Relaxed structures: P-3m1 TiTe2(0001) on Fm-3m NaH(100)

7 cells of TiTe2(0001) on 8 of NaH(100), with [1-100] along [011]; the film is strained by +2.7% and +1.7% in the plane and −2.6% along its normal. The learned potential PET-MAD placed the film on the substrate, for up to three pairs of terminations. DFT then relaxed up to 6 Å on each side of the interface, with the rest of the substrate held and the rest of the film rigid, and the same atoms of each slab alone.

The interface (64 H, 64 Na, 28 Te and 14 Ti atoms), relaxed in r2SCAN+rVV10:
170
Lattice="-6.7302 0 0 -3.3651 -13.4605 0 0 0 43.2" pbc="T T F"
H -6.732 -13.457 6.803
H -3.367 -13.457 6.803
Na -8.41 -11.778 6.824
Na -5.045 -11.778 6.824
H -6.732 -10.091 6.803
H -3.367 -10.091 6.803
Na -8.41 -8.413 6.824
Na -5.045 -8.413 6.824
H -6.732 -6.726 6.803
H -3.367 -6.726 6.803
Na -5.045 -5.048 6.824
Na -1.68 -5.048 6.824
H -6.732 -3.361 6.803
H -3.367 -3.361 6.803
Na -5.045 -1.682 6.824
Na -1.68 -1.682 6.824
Na -10.085 -13.454 9.193
Na -6.72 -13.454 9.193
H -8.41 -11.771 9.199
H -5.045 -11.771 9.199
Na -6.72 -10.089 9.193
Na -3.355 -10.089 9.193
H -8.41 -8.406 9.199
H -5.045 -8.406 9.199
Na -6.72 -6.723 9.193
Na -3.355 -6.723 9.193
H -5.045 -5.041 9.199
H -1.68 -5.041 9.199
Na -6.72 -3.358 9.193
Na -3.355 -3.358 9.193
H -5.045 -1.676 9.199
H -1.68 -1.676 9.199
Na -8.413 -11.778 11.567
Na -5.048 -11.778 11.567
H -6.73 -10.095 11.567
H -3.365 -10.095 11.567
Na -8.413 -8.413 11.567
Na -5.048 -8.413 11.567
H -6.73 -6.73 11.567
H -3.365 -6.73 11.567
Na -5.048 -5.048 11.567
Na -1.683 -5.048 11.567
H -6.73 -3.365 11.567
H -3.365 -3.365 11.567
Na -5.048 -1.683 11.567
Na -1.683 -1.683 11.567
H -3.365 0 11.567
H 0 0 11.567
H -8.413 -11.778 13.946
H -5.048 -11.778 13.946
Na -6.73 -10.095 13.946
Na -3.365 -10.095 13.946
H -8.413 -8.413 13.946
H -5.048 -8.413 13.946
Na -6.73 -6.73 13.946
Na -3.365 -6.73 13.946
H -5.048 -5.048 13.946
H -1.683 -5.048 13.946
Na -6.73 -3.365 13.946
Na -3.365 -3.365 13.946
H -5.048 -1.683 13.946
H -1.683 -1.683 13.946
Na -3.365 0 13.946
Na 0 0 13.946
Na -8.413 -11.778 16.326
Na -5.048 -11.778 16.326
H -6.73 -10.095 16.326
H -3.365 -10.095 16.326
Na -8.413 -8.413 16.326
Na -5.048 -8.413 16.326
H -6.73 -6.73 16.326
H -3.365 -6.73 16.326
Na -5.048 -5.048 16.326
Na -1.683 -5.048 16.326
H -6.73 -3.365 16.326
H -3.365 -3.365 16.326
Na -5.048 -1.683 16.326
Na -1.683 -1.683 16.326
H -3.365 0 16.326
H 0 0 16.326
H -8.413 -11.778 18.706
H -5.048 -11.778 18.706
Na -6.73 -10.095 18.706
Na -3.365 -10.095 18.706
H -8.413 -8.413 18.706
H -5.048 -8.413 18.706
Na -6.73 -6.73 18.706
Na -3.365 -6.73 18.706
H -5.048 -5.048 18.706
H -1.683 -5.048 18.706
Na -6.73 -3.365 18.706
Na -3.365 -3.365 18.706
H -5.048 -1.683 18.706
H -1.683 -1.683 18.706
Na -3.365 0 18.706
Na 0 0 18.706
H -6.732 -13.458 21.085
Na -8.422 -11.776 21.089
Na -5.044 -11.777 21.09
H -6.729 -10.094 21.082
H -3.37 -10.095 21.093
Na -8.424 -8.413 21.089
Na -5.041 -8.412 21.09
H -6.73 -6.731 21.082
H -3.37 -6.729 21.093
Na -5.044 -5.047 21.089
Na -1.692 -5.049 21.089
H -6.732 -3.367 21.086
H -3.369 -3.363 21.09
Na -5.05 -1.681 21.089
Na -1.685 -1.683 21.089
H -0.004 -0.001 21.09
H -8.416 -11.77 23.447
H -8.414 -8.412 23.443
H -1.686 -5.054 23.448
Na -6.741 -13.446 23.472
H -5.055 -11.782 23.469
Na -6.74 -10.089 23.451
Na -3.368 -10.099 23.537
H -5.054 -8.412 23.474
Na -6.74 -6.735 23.452
Na -3.368 -6.723 23.535
H -5.055 -5.041 23.468
Na -6.741 -3.378 23.473
Na -3.373 -3.351 23.507
H -5.054 -1.673 23.457
H -1.689 -1.69 23.458
Na -0.007 -0.012 23.509
Te -3.243 -12.247 26.715
Te -6.615 -10.324 26.719
Te -3.243 -8.401 26.713
Te -6.615 -6.478 26.719
Te -3.244 -4.554 26.715
Te -6.612 -2.632 26.718
Te -3.247 -0.708 26.718
Ti -7.743 -12.247 28.393
Ti -4.378 -10.322 28.378
Ti -7.743 -8.4 28.395
Ti -4.378 -6.477 28.378
Ti -7.743 -4.552 28.392
Ti -4.378 -2.632 28.384
Ti -1.013 -0.707 28.384
Te -5.502 -12.242 30.04
Te -8.871 -10.323 30.041
Te -5.502 -8.399 30.038
Te -2.14 -6.475 30.041
Te -5.502 -4.556 30.04
Te -2.139 -2.627 30.041
Te -5.504 -0.711 30.041
Te -3.268 -12.249 33.267
Te -6.633 -10.326 33.267
Te -3.268 -8.403 33.267
Te -6.633 -6.481 33.267
Te -3.268 -4.558 33.267
Te -6.633 -2.635 33.267
Te -3.268 -0.712 33.267
Ti -7.76 -12.264 34.932
Ti -4.394 -10.341 34.932
Ti -7.76 -8.419 34.932
Ti -4.394 -6.496 34.932
Ti -7.76 -4.573 34.932
Ti -4.394 -2.65 34.932
Ti -1.029 -0.727 34.932
Te -5.524 -12.253 36.602
Te -8.889 -10.33 36.602
Te -5.524 -8.408 36.602
Te -2.159 -6.484 36.602
Te -5.524 -4.562 36.602
Te -2.159 -2.639 36.602
Te -5.524 -0.716 36.602

The strained slab of P-3m1 TiTe2(0001) alone (28 Te and 14 Ti atoms), relaxed in r2SCAN+rVV10:
42
Lattice="-6.7302 0 0 -3.3651 -13.4605 0 0 0 23.04" pbc="T T F"
Te -3.263 -12.247 6.533
Te -6.628 -10.324 6.533
Te -3.263 -8.401 6.532
Te -6.628 -6.478 6.533
Te -3.263 -4.555 6.533
Te -6.628 -2.632 6.532
Te -3.263 -0.709 6.532
Ti -7.755 -12.246 8.206
Ti -4.39 -10.323 8.205
Ti -7.756 -8.4 8.205
Ti -4.39 -6.478 8.205
Ti -7.755 -4.555 8.206
Ti -4.391 -2.632 8.205
Ti -1.025 -0.709 8.205
Te -5.518 -12.245 9.859
Te -8.883 -10.323 9.859
Te -5.518 -8.399 9.859
Te -2.153 -6.477 9.859
Te -5.518 -4.554 9.859
Te -2.153 -2.631 9.859
Te -5.518 -0.708 9.859
Te -3.28 -12.242 13.041
Te -6.645 -10.319 13.041
Te -3.28 -8.396 13.041
Te -6.645 -6.473 13.041
Te -3.28 -4.55 13.041
Te -6.645 -2.627 13.041
Te -3.28 -0.704 13.041
Ti -7.772 -12.257 14.706
Ti -4.407 -10.334 14.706
Ti -7.772 -8.411 14.706
Ti -4.407 -6.488 14.706
Ti -7.772 -4.565 14.706
Ti -4.407 -2.642 14.706
Ti -1.042 -0.719 14.706
Te -5.537 -12.246 16.376
Te -8.902 -10.323 16.376
Te -5.537 -8.4 16.376
Te -2.171 -6.477 16.376
Te -5.537 -4.554 16.376
Te -2.171 -2.631 16.376
Te -5.537 -0.708 16.376
